Relaxed point defects in TlKGeTe5 (I4/mcm)

Each is one defect in a periodic cell, named by the atoms that it adds and removes. Nearby atoms may have rearranged, and its site needn't be the most stable one. Unless it was free, the lattice is the bulk crystal's, which may come from another functional.

One interstitial Ge atom (Ge7K6Te30Tl6, charge +4), loosely relaxed in r2SCAN+rVV10:
49
Lattice="4.1862 4.1862 7.5363 -8.3724 8.3724 0 -12.5586 -4.1862 7.5363" pbc="T T T"
Te -5.538 1.387 2.238
Te -1.329 2.922 2.168
Te -6.798 5.607 2.215
Te -10.987 6.83 2.218
Ge -4.132 -0.107 3.835
Ge -8.328 4.121 3.764
Tl -4.242 4.052 3.762
Tl -8.292 8.165 3.78
Ge -0.879 2.913 4.812
Te -5.601 6.763 5.21
Te -11.059 1.616 5.269
Te -9.826 5.639 5.301
Te -14.127 6.807 5.279
Te 1.654 2.581 5.383
Te -6.839 2.679 5.368
Te -1.447 5.466 5.446
Te -2.585 1.069 5.797
Te -12.154 0.066 7.409
Te -16.683 4.609 7.421
K -8.44 0.118 7.459
K -12.43 4.236 7.472
Te -8.326 4.281 7.49
Te -4.093 8.216 7.517
K -0.004 8.269 7.487
K -20.767 4.11 7.602
K -4.258 4.212 7.587
K -8.032 8.298 7.551
Te -4.699 0.099 7.685
Te 0.467 4.252 7.666
Te -15.279 2.658 9.369
Te -9.888 5.806 9.612
Te -2.847 1.479 9.739
Te -6.964 2.761 9.658
Te -5.642 6.872 9.715
Te -18.177 5.682 9.815
Te -14.243 6.928 9.76
Te -10.832 1.745 9.863
Ge -13.301 1.219 10.427
Ge -8.383 4.336 11.196
Tl -8.44 8.36 11.247
Ge -16.651 4.092 11.25
Tl -4.207 4.18 11.281
Tl -12.486 4.451 11.258
Ge -12.659 8.382 11.346
Tl -8.423 -0.003 11.403
Te -9.772 2.858 12.842
Te -5.796 1.502 12.943
Te -15.192 5.515 12.897
Te -11.104 6.951 12.887

One interstitial Ge atom (Ge7K6Te30Tl6, charge -2), loosely relaxed in r2SCAN+rVV10:
49
Lattice="4.1862 4.1862 7.5363 -8.3724 8.3724 0 -12.5586 -4.1862 7.5363" pbc="T T T"
Te -1.396 2.706 2.028
Te -5.644 1.492 2.115
Te -11.034 6.832 2.145
Te -6.815 5.655 2.342
Ge -4.154 -0.016 3.696
Ge -8.352 4.125 3.83
Tl -4.129 4.122 3.784
Ge -4.188 8.293 3.821
Tl -8.391 8.361 3.766
Tl -12.479 4.118 3.865
Te -14.128 6.869 5.166
Te -10.905 1.39 5.296
Te 1.542 2.587 5.338
Te -2.685 1.411 5.372
Te -6.876 2.586 5.362
Te -1.408 5.583 5.38
Te -9.776 5.697 5.419
Te -5.715 6.837 5.49
K -8.461 -0.036 7.488
Te -4.351 0.061 7.504
Te -13.347 1.869 7.486
K -4.205 4.132 7.535
Te 0.077 4.139 7.497
Te -16.732 4.217 7.534
K -4.121 12.336 7.548
Ge -12.223 -0.564 7.582
Te -8.373 4.168 7.593
K -12.301 4.963 7.575
K -8.372 8.404 7.58
Te -4.128 8.354 7.591
Te -14.309 6.924 9.525
Te -2.766 1.419 9.703
Te -15.221 2.615 9.659
Te -6.908 2.614 9.661
Te -5.655 6.921 9.66
Te -10.947 1.391 9.785
Te -18.291 5.624 9.754
Te -9.771 5.641 9.854
Tl -12.658 4.075 11.238
Tl -4.267 4.106 11.213
Ge -12.482 -0.082 11.276
Tl -8.365 -0.002 11.324
Ge -12.749 8.27 11.265
Ge -8.287 4.074 11.392
Te -11.077 6.818 12.823
Te -15.217 5.655 12.926
Te -5.754 1.481 12.999
Te -9.763 2.64 13.057
K -12.558 4.222 15.037

One interstitial Ge atom (Ge7K6Te30Tl6, charge -4), relaxed in r2SCAN+rVV10:
49
Lattice="4.1862 4.1862 7.5363 -8.3724 8.3724 0 -12.5586 -4.1862 7.5363" pbc="T T T"
Te -5.825 1.395 2.179
Te -11.148 6.79 2.169
Te -1.592 2.608 2.253
Te -6.767 5.775 2.336
Ge -4.255 -0.051 3.744
Tl -4.234 4.094 3.81
Tl -8.396 8.314 3.848
Tl -8.753 0.187 3.862
Tl -12.403 3.837 3.879
Ge -0.143 4.065 3.943
Ge -8.382 4.247 3.912
Te -5.495 6.982 5.131
Te -14.167 6.822 5.272
Te -2.787 1.41 5.387
Te -6.922 2.591 5.371
Te -9.989 5.754 5.401
Te 1.425 2.549 5.455
Te -1.691 5.587 5.467
Te -10.871 1.748 6.098
Te -7.086 5.73 7.415
K -8.299 -0.204 7.534
Te -16.783 4.144 7.521
K -12.688 4.427 7.485
K -0.036 8.261 7.541
Te -4.063 8.518 7.497
Te -12.587 -0.09 7.574
Te -4.245 -0.016 7.566
K -4.248 3.829 7.633
Te -0.165 4.032 7.627
K -4.285 12.496 7.584
Ge -8.78 3.643 7.712
K -8.817 8.539 7.711
Te -7.079 2.42 9.53
Te -15.058 2.703 9.458
Te -10.073 5.394 9.578
Te -18.179 5.711 9.638
Te -5.647 7.013 9.729
Te -14.086 6.884 9.776
Te -11.199 1.324 9.887
Te -2.766 1.511 9.945
Ge -16.508 4.24 11.126
Tl -8.434 -0.021 11.332
Tl -12.546 4.106 11.29
Ge -8.286 4.207 11.284
Ge -12.662 8.338 11.416
Te -9.933 2.61 12.853
Te -15.108 5.718 12.921
Te -11.097 6.838 12.899
Te -5.821 1.453 12.979

One interstitial Te atom (Ge6K6Te31Tl6, charge +2), loosely relaxed in r2SCAN+rVV10:
49
Lattice="4.1862 4.1862 7.5363 -8.3724 8.3724 0 -12.5586 -4.1862 7.5363" pbc="T T T"
Te -5.689 1.497 2.186
Te -11.065 6.941 2.194
Te -1.343 2.737 2.319
Te -6.873 5.605 2.255
Ge -4.168 0.063 3.779
Ge -8.425 4.124 3.766
Tl -4.147 4.166 3.78
Ge -4.119 8.153 3.8
Tl -8.361 8.351 3.826
Ge 0.04 4.28 3.971
Te -11.193 1.522 5.155
Te -6.885 2.681 5.332
Te -9.893 5.637 5.344
Te -5.696 6.712 5.302
Te -14.069 6.932 5.291
Te -2.669 1.506 5.395
Te 1.536 2.696 5.411
Te -1.512 5.707 5.499
Te -13.048 0.901 7.134
Te -8.366 4.241 7.423
K -8.319 0.087 7.52
Te -4.194 0.065 7.542
K -4.187 4.177 7.544
K -12.637 4.51 7.519
Te -4.187 8.274 7.521
K -8.33 8.402 7.524
K -4.246 12.016 7.533
Te -16.712 4.182 7.566
Te 0.007 4.171 7.599
K -0.065 8.322 7.573
Te -11.792 -1.485 8.001
Te -9.957 5.77 9.519
Te -15.177 2.64 9.609
Te -6.891 2.717 9.575
Te -5.73 6.823 9.739
Te -14.048 7.044 9.715
Te -2.685 1.616 9.757
Te -18.079 5.632 9.863
Te -11.025 1.695 10.012
Ge -8.449 4.244 11
Tl -8.429 8.435 11.225
Tl -4.233 4.149 11.315
Tl -12.697 4.338 11.283
Ge -12.559 8.508 11.314
Tl -8.24 0.031 11.352
Te -9.989 2.752 12.541
Te -11.088 6.967 12.858
Te -5.723 1.48 13.033
Te -15.287 5.51 12.961

One interstitial Te atom (Ge6K6Te31Tl6, charge +4), relaxed in r2SCAN+rVV10:
49
Lattice="4.1862 4.1862 7.5363 -8.3724 8.3724 0 -12.5586 -4.1862 7.5363" pbc="T T T"
Te -5.654 1.5 2.092
Te -1.505 2.688 2.12
Te -6.787 5.604 2.246
Te -11.192 6.87 2.162
Ge -4.211 0.071 3.744
Tl -8.426 8.322 3.666
Ge -8.323 4.144 3.757
Tl -4.184 4.113 3.83
Ge -4.242 8.328 3.808
Tl -12.532 4.182 3.869
Te -5.768 -1.407 5.222
Te 1.424 2.56 5.208
Te -1.401 5.687 5.311
Te -5.71 6.788 5.302
Te -11.042 1.493 5.449
Te -2.677 1.464 5.362
Te -6.861 2.712 5.366
Te -9.709 5.704 5.35
Te -12.275 -1.819 7.513
K -8.29 0.078 7.488
Te -4.318 0.196 7.517
Te -0.218 3.931 7.463
K -4.189 4.162 7.548
K -12.294 5.144 7.501
Te -4.073 8.153 7.542
K -4.434 11.662 7.528
Te -12.798 1.899 7.592
Te -8.21 4.349 7.6
Te -16.469 4.517 7.569
K -8.381 8.341 7.552
K -0.032 8.33 7.562
Te -15.416 2.696 9.63
Te -10.979 1.443 9.681
Te -5.682 6.913 9.714
Te -14.133 7.018 9.71
Te -2.696 1.548 9.789
Te -6.973 2.655 9.806
Te -18.194 5.72 9.755
Te -9.799 5.706 9.87
Tl -12.668 4.222 11.148
Ge -12.539 -0.022 11.239
Tl -4.179 4.221 11.249
Ge -12.548 8.368 11.275
Tl -8.324 -0.06 11.434
Ge -8.381 4.171 11.421
Te -5.635 1.457 12.935
Te -15.199 5.499 12.883
Te -11.16 6.853 12.914
Te -9.942 2.703 12.985

One interstitial Te atom (Ge6K6Te31Tl6, charge -2), loosely relaxed in r2SCAN+rVV10:
49
Lattice="4.1862 4.1862 7.5363 -8.3724 8.3724 0 -12.5586 -4.1862 7.5363" pbc="T T T"
K -4.196 4.213 0.038
Te -1.699 2.549 2.195
Te -6.81 5.76 2.239
Te -11.01 6.891 2.224
Te -5.712 1.502 2.26
Ge -4.163 0.011 3.768
Tl -8.538 0.178 3.783
Tl -12.331 4.022 3.849
Ge -8.44 4.2 3.776
Tl -4.188 4.226 3.815
Tl -8.333 8.383 3.799
Ge -0.292 4.003 3.975
Te -14.075 6.878 5.256
Te -5.592 6.968 5.289
Te -11.186 1.272 5.398
Te -2.707 1.456 5.395
Te 1.409 2.613 5.513
Te -6.735 2.864 5.474
Te -9.712 5.925 5.547
Te -1.67 5.619 5.628
K -8.095 -0.149 7.492
K -12.687 4.614 7.514
Te -7.9 4.703 7.52
Te -4.145 8.462 7.524
Te -12.757 -0.278 7.614
Te -4.189 0.025 7.607
K -20.877 4.186 7.575
Te 0.04 4.21 7.608
Te -16.627 4.3 7.553
K -8.452 8.569 7.631
Te -9.956 2.665 7.678
K -4.063 4.032 7.657
Te -5.755 6.817 9.378
Te -15.126 2.731 9.605
Te -6.799 2.7 9.642
Te -18.196 5.753 9.705
Te -9.828 5.781 9.762
Te -14.019 6.964 9.772
Te -2.643 1.535 9.908
Te -11.304 1.26 9.978
Ge -8.451 4.053 11.246
Ge -16.646 4.225 11.222
Tl -8.378 -0.004 11.302
Tl -12.587 4.166 11.293
Ge -12.554 8.397 11.419
Te -10.045 2.521 12.774
Te -15.18 5.696 12.887
Te -11.006 6.902 12.947
Te -5.677 1.534 12.983

One interstitial Te atom (Ge6K6Te31Tl6, charge +1, atomic moments summing to 0.6 μB), relaxed in r2SCAN+rVV10:
49
Lattice="4.1862 4.1862 7.5363 -8.3724 8.3724 0 -12.5586 -4.1862 7.5363" pbc="T T T"
Te -5.675 1.523 2.207
Te -11.06 6.933 2.178
Te -1.339 2.767 2.289
Te -6.844 5.622 2.294
Ge -4.158 0.058 3.775
Ge -8.415 4.127 3.773
Tl -4.11 4.191 3.805
Ge -4.09 8.219 3.798
Tl -8.365 8.362 3.813
Ge 0.035 4.258 3.959
Te -11.202 1.52 5.171
Te -6.902 2.664 5.35
Te -9.904 5.632 5.338
Te -5.659 6.767 5.339
Te -14.085 6.92 5.257
Te -2.673 1.481 5.427
Te 1.529 2.692 5.433
Te -1.486 5.722 5.497
Te -13.123 0.98 7.123
Te -8.408 4.206 7.432
K -8.359 0.066 7.537
Te -4.239 0.057 7.525
K -4.174 4.185 7.544
K -12.645 4.523 7.521
Te -4.146 8.302 7.54
K -8.341 8.379 7.518
K -4.229 12.009 7.547
Te -16.731 4.198 7.57
Te 0.014 4.183 7.601
K -0.039 8.316 7.577
Te -11.763 -1.499 7.874
Te -9.966 5.772 9.537
Te -15.187 2.631 9.601
Te -6.896 2.706 9.568
Te -2.729 1.571 9.723
Te -5.718 6.845 9.718
Te -14.108 6.993 9.68
Te -18.157 5.623 9.864
Te -10.989 1.647 10.019
Ge -8.438 4.246 11.004
Tl -8.436 8.431 11.209
Tl -4.229 4.135 11.297
Tl -12.68 4.323 11.269
Ge -12.602 8.453 11.314
Tl -8.218 -0.002 11.382
Te -9.975 2.739 12.541
Te -11.052 6.95 12.895
Te -15.212 5.531 12.992
Te -5.719 1.569 13.051

One interstitial Te atom (Ge6K6Te31Tl6, charge -1, atomic moments summing to 0.6 μB), loosely relaxed in r2SCAN+rVV10:
49
Lattice="4.1862 4.1862 7.5363 -8.3724 8.3724 0 -12.5586 -4.1862 7.5363" pbc="T T T"
Te -5.718 1.495 2.234
Te -1.697 2.559 2.163
Te -6.811 5.764 2.219
Te -11.036 6.895 2.187
Ge -4.176 0.003 3.753
Tl -8.515 0.108 3.812
Ge -8.365 4.245 3.768
Tl -4.187 4.208 3.809
Tl -8.37 8.394 3.784
Tl -12.401 4.061 3.86
Ge -0.311 3.98 3.952
Te -14.071 6.871 5.258
Te -5.63 6.931 5.323
Te -11.153 1.318 5.408
Te -2.716 1.439 5.394
Te -6.789 2.803 5.392
Te 1.412 2.628 5.471
Te -9.754 5.831 5.455
Te -1.64 5.63 5.577
K -8.109 -0.178 7.52
K -12.741 4.558 7.541
Te -7.929 4.676 7.482
Te -4.115 8.424 7.522
K -12.525 -4.162 7.554
Te -12.751 -0.208 7.595
K -16.735 0.035 7.558
K -4.061 4.067 7.628
Te -16.65 4.27 7.57
Te 0.062 4.263 7.588
Te -12.547 8.385 7.6
K -8.408 8.54 7.617
Te -9.953 2.667 7.739
Te -15.171 2.724 9.646
Te -6.763 2.734 9.626
Te -5.654 6.932 9.601
Te -18.209 5.731 9.718
Te -9.807 5.798 9.761
Te -14.007 6.965 9.79
Te -2.631 1.522 9.905
Te -11.311 1.277 10.025
Ge -8.414 4.082 11.245
Tl -8.373 0.007 11.3
Ge -16.676 4.215 11.262
Tl -12.59 4.175 11.302
Ge -12.544 8.398 11.425
Te -10.01 2.556 12.78
Te -15.206 5.694 12.908
Te -11.008 6.887 12.939
Te -5.679 1.519 12.988

K in place of one Tl atom (Ge6K7Te30Tl5, charge +2), relaxed in r2SCAN+rVV10:
48
Lattice="4.1862 4.1862 7.5363 -8.3724 8.3724 0 -12.5586 -4.1862 7.5363" pbc="T T T"
Te -1.481 2.764 2.144
Te -11.15 6.876 2.113
Te -5.682 1.5 2.163
Te -6.911 5.672 2.274
Ge -4.229 -0.011 3.748
Tl -8.395 0.028 3.777
Ge -8.407 4.145 3.799
Tl -4.148 4.182 3.755
K -8.441 8.387 3.776
Te -6.875 2.685 5.346
Te -14.079 6.807 5.261
Te -5.679 6.855 5.286
Te -11.061 1.447 5.359
Te -2.764 1.462 5.361
Te 1.504 2.716 5.375
Te -9.927 5.598 5.4
Te -1.453 5.652 5.4
Te -12.581 0.033 7.517
K -8.397 -0.006 7.53
K -16.717 0.076 7.524
K -4.156 4.208 7.529
Te -8.232 4.334 7.531
Te 0.25 4.446 7.519
Te -12.537 8.294 7.507
Te -16.851 4.07 7.556
K -12.588 4.132 7.555
K -8.368 8.339 7.571
Te -4.155 8.295 7.563
Te -15.246 2.741 9.71
Te -6.884 2.727 9.65
Te -18.253 5.67 9.734
Te -9.857 5.671 9.689
Te -14.063 6.936 9.674
Te -5.678 6.887 9.683
Te -11.034 1.522 9.788
Te -2.702 1.503 9.764
Ge -12.545 0.005 11.3
Tl -8.336 -0.034 11.298
Ge -16.737 4.21 11.308
Tl -12.595 4.226 11.293
Ge -8.354 4.19 11.271
Tl -8.348 8.294 11.305
Ge -12.57 8.363 11.305
Te -9.872 2.687 12.785
Te -5.668 1.45 12.925
Te -11.071 6.887 12.86
Te -15.282 5.644 12.957
K -8.327 0.023 15.016

K in place of one Tl atom (Ge6K7Te30Tl5, charge +1, atomic moments summing to 0.6 μB), relaxed in r2SCAN+rVV10:
48
Lattice="4.1862 4.1862 7.5363 -8.3724 8.3724 0 -12.5586 -4.1862 7.5363" pbc="T T T"
Te -11.117 6.883 2.11
Te -5.679 1.506 2.169
Te -1.482 2.762 2.15
Te -6.893 5.672 2.278
Ge -4.207 -0.01 3.737
Ge -8.406 4.15 3.803
Tl -4.148 4.175 3.772
K -8.431 8.379 3.768
Te -14.072 6.828 5.262
Te -5.692 6.864 5.289
Te -11.066 1.447 5.358
Te -2.737 1.454 5.364
Te -6.877 2.681 5.355
Te 1.49 2.709 5.361
Te -9.91 5.612 5.408
Te -1.463 5.681 5.41
Te -12.567 0.025 7.526
K -8.395 0.002 7.531
K -16.716 0.07 7.527
Te -16.764 4.16 7.545
K -4.158 4.201 7.525
Te -8.3 4.259 7.534
Te 0.156 4.368 7.524
Te -12.529 8.308 7.513
K -12.587 4.134 7.555
K -8.372 8.34 7.586
Te -4.149 8.306 7.56
Te -6.876 2.717 9.648
Te -15.262 2.715 9.691
Te -18.256 5.673 9.724
Te -9.869 5.667 9.696
Te -14.051 6.927 9.677
Te -5.674 6.891 9.681
Te -11.04 1.528 9.795
Te -2.69 1.504 9.769
Ge -12.561 0.017 11.315
Tl -8.335 -0.031 11.293
Ge -16.741 4.197 11.288
Tl -12.609 4.221 11.291
Ge -8.353 4.186 11.262
Tl -4.224 4.203 11.3
Tl -8.341 8.318 11.304
Ge -12.573 8.37 11.31
Te -9.872 2.689 12.79
Te -5.666 1.463 12.93
Te -15.282 5.64 12.938
Te -11.064 6.887 12.866
K -8.336 0.028 15.005

K in place of one Ge atom (Ge5K7Te30Tl6, charge +1), relaxed in r2SCAN+rVV10:
48
Lattice="4.1862 4.1862 7.5363 -8.3724 8.3724 0 -12.5586 -4.1862 7.5363" pbc="T T T"
Te -1.736 2.132 1.187
Te -6.766 5.654 2.265
Te -5.709 1.338 2.363
Te -11.136 6.875 2.431
Tl -4.16 3.983 3.714
Ge -8.348 4.127 3.726
Tl -8.454 8.59 3.737
Ge -4.249 -0.022 4.06
K -0.666 4.059 4.078
Te -5.727 6.833 4.987
Te -9.825 5.674 5.232
Te -11.091 1.438 5.313
Te -6.832 2.703 5.366
Te -14.105 6.778 5.524
Te -2.64 1.42 5.582
Te -6.623 10.894 6.045
Te -2.047 6.242 6.587
Te -4.005 8.192 7.239
Te -16.743 4.194 7.438
K -16.614 0.345 7.47
Te -12.617 0.317 7.495
K -12.354 4.205 7.541
Te -8.198 4.284 7.496
K -8.458 0.06 7.562
K -4.319 3.908 7.65
K -8.335 8.197 7.567
Te -12.558 8.271 7.688
Te 0.474 4.422 7.848
Te -11.07 1.589 9.647
Te -15.176 2.749 9.566
Te -6.919 2.708 9.606
Te -18.316 5.743 9.597
Te -5.588 6.872 9.637
Te -9.876 5.736 9.67
Te -14.111 6.862 9.739
Te -2.705 1.466 9.851
Ge -16.772 4.219 11.043
Ge -8.43 4.195 11.199
Tl -8.709 -0.011 11.304
Tl -12.559 4.049 11.313
Tl -4.259 4.109 11.349
Ge -12.643 8.344 11.328
Tl -8.424 8.285 11.338
Te -15.315 5.656 12.694
Te -9.828 2.757 12.825
Te -5.771 1.451 12.876
Te -11.098 6.895 12.862
K -16.345 8.12 14.998

K in place of one Ge atom (Ge5K7Te30Tl6, charge -1), loosely relaxed in r2SCAN+rVV10:
48
Lattice="4.1862 4.1862 7.5363 -8.3724 8.3724 0 -12.5586 -4.1862 7.5363" pbc="T T T"
Te -2.026 2.03 0.868
Te -11.158 6.809 2.296
Te -5.767 1.478 2.385
Te -6.808 5.75 2.406
K -0.601 3.701 3.383
Tl -8.558 8.414 3.709
Tl -8.378 -0.055 3.843
Ge -4.222 -0.025 3.841
Tl -4.138 4.126 3.828
Tl -12.515 4.168 3.899
Ge -8.329 4.215 3.895
Te -5.656 6.91 5.308
Te -11.019 1.397 5.376
Te -2.696 1.453 5.43
Te -14.078 6.848 5.438
Te -6.783 2.778 5.471
Te -9.758 5.744 5.478
Te 1.619 2.753 5.671
Te -1.543 5.854 5.766
Te -12.701 0.281 7.434
Te 0.124 4.357 7.446
Te -16.749 4.156 7.527
Te -8.115 4.419 7.537
K -3.936 12.203 7.499
K -8.356 0.077 7.584
K -12.377 4.265 7.614
K -4.136 4.379 7.646
Te -12.573 8.34 7.644
K -8.201 8.422 7.569
Te -4.146 8.459 7.574
K -0.263 8.579 7.559
Te -10.967 1.642 9.53
Te -15.219 2.67 9.646
Te -6.698 2.761 9.583
Te -18.291 5.682 9.721
Te -9.763 5.842 9.703
Te -14.035 6.853 9.731
Te -5.61 6.972 9.826
Te -2.672 1.469 9.889
Ge -8.279 4.212 11.128
Tl -8.557 0.046 11.237
Ge -16.743 4.167 11.218
Tl -12.522 3.909 11.327
Ge -12.586 8.31 11.381
Te -9.759 2.785 12.717
Te -15.261 5.607 12.828
Te -11.08 6.842 12.948
Te -5.732 1.401 12.952

K in place of one Ge atom (Ge5K7Te30Tl6, charge -3), relaxed in r2SCAN+rVV10:
48
Lattice="4.1862 4.1862 7.5363 -8.3724 8.3724 0 -12.5586 -4.1862 7.5363" pbc="T T T"
K -4.4 4.342 0.028
Te -1.911 2.295 1.252
Te -5.704 1.407 2.282
Te -6.834 5.755 2.34
Te -11.127 6.794 2.269
K -0.5 4.077 3.531
Tl -8.54 8.625 3.634
Tl -4.023 4.112 3.73
Tl -8.365 0.045 3.815
Ge -4.17 -0.023 3.819
Ge -8.328 4.22 3.849
Tl -12.489 4.154 3.864
Te -5.678 6.906 5.265
Te -10.956 1.483 5.35
Te -2.679 1.481 5.423
Te -6.764 2.772 5.403
Te -14.062 6.835 5.415
Te -9.757 5.724 5.47
Te 1.57 2.597 5.562
Te -1.707 5.89 5.898
Te -0.229 3.949 7.371
Te -16.794 4.154 7.534
Te -8.139 4.37 7.532
K -8.275 8.438 7.526
K -4.188 12.28 7.51
Te -12.565 -0.023 7.557
K -8.338 0.093 7.555
K -12.393 4.172 7.577
K -4.162 4.225 7.606
Te -12.559 8.304 7.634
Te -4.218 8.456 7.58
Te -10.815 1.696 9.54
Te -6.69 2.75 9.646
Te -15.215 2.705 9.656
Te -18.268 5.693 9.693
Te -9.752 5.797 9.695
Te -14.041 6.867 9.73
Te -5.612 6.979 9.729
Te -2.683 1.455 9.892
Ge -16.721 4.202 11.244
Ge -8.228 4.242 11.202
Tl -8.606 0.024 11.29
Tl -12.509 3.929 11.357
Ge -12.593 8.325 11.399
Te -9.725 2.782 12.76
Te -15.241 5.655 12.822
Te -11.077 6.828 12.942
Te -5.742 1.426 12.977

K in place of one Ge atom (Ge5K7Te30Tl6, charge +2, atomic moments summing to 0.6 μB), loosely relaxed in r2SCAN+rVV10:
48
Lattice="4.1862 4.1862 7.5363 -8.3724 8.3724 0 -12.5586 -4.1862 7.5363" pbc="T T T"
Te -1.76 2.418 1.53
Te -5.705 1.323 2.188
Te -6.816 5.705 2.258
Te -11 6.928 2.518
Tl -4.18 3.983 3.688
Ge -8.382 4.134 3.681
Tl -8.42 8.737 3.824
Ge -4.238 0.051 4.022
K -0.678 4.297 4.427
Te -5.789 6.823 4.987
Te -9.89 5.643 5.202
Te -11.054 1.419 5.271
Te -6.882 2.651 5.264
Te -14.061 6.773 5.457
Te -2.671 1.489 5.625
Te -6.545 10.841 6.078
Te -2.235 6.356 6.77
Te -4.177 8.331 7.28
K -16.637 0.356 7.449
Te -16.737 4.168 7.436
Te -12.419 0.032 7.46
K -8.4 0.007 7.518
K -20.544 4.095 7.507
K -12.393 4.103 7.476
Te -8.251 4.188 7.482
K -4.447 3.906 7.584
K -8.418 8.186 7.55
Te -12.556 8.231 7.675
Te 0.779 4.529 7.886
Te -11.131 1.426 9.649
Te -15.195 2.714 9.595
Te -6.954 2.66 9.594
Te -9.885 5.628 9.648
Te -18.253 5.71 9.601
Te -5.616 6.893 9.559
Te -14.081 6.832 9.715
Te -2.709 1.463 9.802
Ge -16.765 4.179 11.088
Tl -12.545 4.095 11.235
Ge -8.409 4.155 11.217
Tl -8.687 -0.076 11.327
Tl -4.231 4.109 11.277
Ge -12.607 8.331 11.298
Tl -8.423 8.281 11.261
Te -9.859 2.664 12.749
Te -15.294 5.642 12.702
Te -11.068 6.875 12.829
Te -5.728 1.436 12.855

K in place of one Ge atom (Ge5K7Te30Tl6, charge -2, atomic moments summing to 0.6 μB), relaxed in r2SCAN+rVV10:
48
Lattice="4.1862 4.1862 7.5363 -8.3724 8.3724 0 -12.5586 -4.1862 7.5363" pbc="T T T"
Te -2.032 2.15 1.036
Te -5.765 1.446 2.349
Te -11.139 6.839 2.278
Te -6.821 5.756 2.393
K -0.527 3.746 3.452
Tl -4.071 4.089 3.735
Tl -8.554 8.491 3.682
Ge -4.2 -0.011 3.824
Tl -8.376 0.002 3.851
Tl -12.506 4.177 3.888
Ge -8.331 4.23 3.895
Te -5.669 6.898 5.284
Te -10.981 1.471 5.384
Te -2.69 1.487 5.403
Te -14.069 6.848 5.421
Te -6.771 2.786 5.452
Te -9.766 5.748 5.492
Te 1.632 2.672 5.671
Te -1.58 5.861 5.756
Te -0.073 4.148 7.375
Te -12.652 0.067 7.507
Te -16.764 4.159 7.516
K -0.276 8.566 7.55
K -4.021 12.26 7.508
K -8.349 0.094 7.568
K -12.38 4.211 7.6
K -4.137 4.333 7.608
Te -8.146 4.381 7.555
Te -12.57 8.323 7.641
K -8.253 8.43 7.583
Te -4.171 8.435 7.594
Te -10.917 1.629 9.539
Te -6.695 2.777 9.622
Te -15.231 2.705 9.651
Te -18.285 5.695 9.689
Te -9.748 5.828 9.717
Te -14.024 6.879 9.716
Te -5.6 6.995 9.781
Te -2.682 1.48 9.891
Ge -16.743 4.199 11.238
Ge -8.231 4.253 11.195
Tl -8.586 0.043 11.254
Tl -12.483 3.875 11.325
Ge -12.585 8.329 11.394
Te -9.732 2.77 12.723
Te -15.251 5.649 12.798
Te -11.082 6.831 12.941
Te -5.736 1.42 12.965

K in place of one Te atom (Ge6K7Te29Tl6, charge +1), relaxed in r2SCAN+rVV10:
48
Lattice="4.1862 4.1862 7.5363 -8.3724 8.3724 0 -12.5586 -4.1862 7.5363" pbc="T T T"
K -8.333 8.251 0.036
Te -11.037 6.9 2.144
Te -5.7 1.449 2.198
Te -1.299 2.662 2.155
Te -6.861 5.707 2.302
Ge -4.142 0.001 3.744
Tl -4.049 4.127 3.702
Tl -12.467 4.11 3.764
Ge -8.359 4.161 3.799
Tl -8.394 8.364 3.839
Ge -0.011 4.061 3.91
Te -14.058 6.87 5.24
Te -6.836 2.681 5.346
Te -5.629 6.835 5.269
Te -11.058 1.371 5.391
Te -2.7 1.451 5.403
Te -9.841 5.627 5.403
Te -1.517 5.59 5.422
Te 1.563 2.644 5.458
K -8.294 -0.013 7.509
Te -4.202 0.053 7.516
K -13.456 0.811 7.491
Te -8.398 4.088 7.498
Te -16.808 4.216 7.533
K -4.177 4.17 7.53
K -12.517 4.549 7.485
K -8.366 8.339 7.549
Te -0.009 4.133 7.581
K -0.397 8.238 7.578
Te -4.202 8.382 7.553
Te -6.804 2.666 9.58
Te -15.26 2.767 9.625
Te -18.284 5.672 9.739
Te -9.841 5.671 9.682
Te -14.035 6.912 9.703
Te -5.629 6.918 9.668
Te -2.676 1.496 9.803
Te -10.98 1.532 10.106
Ge -8.225 4.22 11.16
Tl -8.205 -0.144 11.289
Ge -16.728 4.212 11.285
Tl -4.226 4.194 11.295
Tl -12.67 4.291 11.312
Ge -12.603 8.406 11.324
Te -9.851 2.574 12.489
Te -5.713 1.504 12.948
Te -15.238 5.655 12.898
Te -11.096 6.938 12.908

K in place of one Te atom (Ge6K7Te29Tl6, charge -1), relaxed in r2SCAN+rVV10:
48
Lattice="4.1862 4.1862 7.5363 -8.3724 8.3724 0 -12.5586 -4.1862 7.5363" pbc="T T T"
Te -11.052 6.889 2.104
Te -5.71 1.447 2.184
Te -1.459 2.633 2.155
Te -6.862 5.713 2.305
Ge -4.158 -0.021 3.723
Tl -4.065 4.118 3.707
Tl -12.452 4.111 3.792
Ge -8.364 4.166 3.813
Tl -8.433 8.403 3.786
Te -14.069 6.845 5.237
Te 1.522 2.679 5.329
Te -1.476 5.566 5.329
Te -5.629 6.869 5.305
Te -2.724 1.427 5.408
Te -11.01 1.471 5.373
Te -6.841 2.683 5.365
Te -9.824 5.656 5.422
K -8.326 0.013 7.527
K -13.434 0.868 7.525
Te -0.002 4.145 7.479
Te -16.769 4.216 7.535
K -4.172 4.164 7.53
K -0.325 8.206 7.514
Te -12.585 8.346 7.524
K -8.35 8.362 7.542
K -4.186 12.5 7.532
Te -8.335 4.18 7.59
K -12.432 4.501 7.58
Te -4.176 8.418 7.552
Te -11.035 1.393 9.615
Te -6.857 2.706 9.679
Te -15.261 2.772 9.665
Te -18.268 5.684 9.746
Te -14.093 6.867 9.737
Te -5.627 6.924 9.661
Te -2.702 1.468 9.769
Te -9.816 5.649 9.799
Ge -12.512 -0.046 11.183
Tl -8.426 0.086 11.286
Tl -12.384 3.963 11.325
Ge -16.717 4.234 11.306
Tl -4.269 4.195 11.318
Ge -12.635 8.37 11.298
Ge -8.317 4.135 11.415
Te -5.708 1.476 12.945
Te -15.21 5.684 12.869
Te -11.097 6.911 12.865
Te -9.73 2.637 12.986
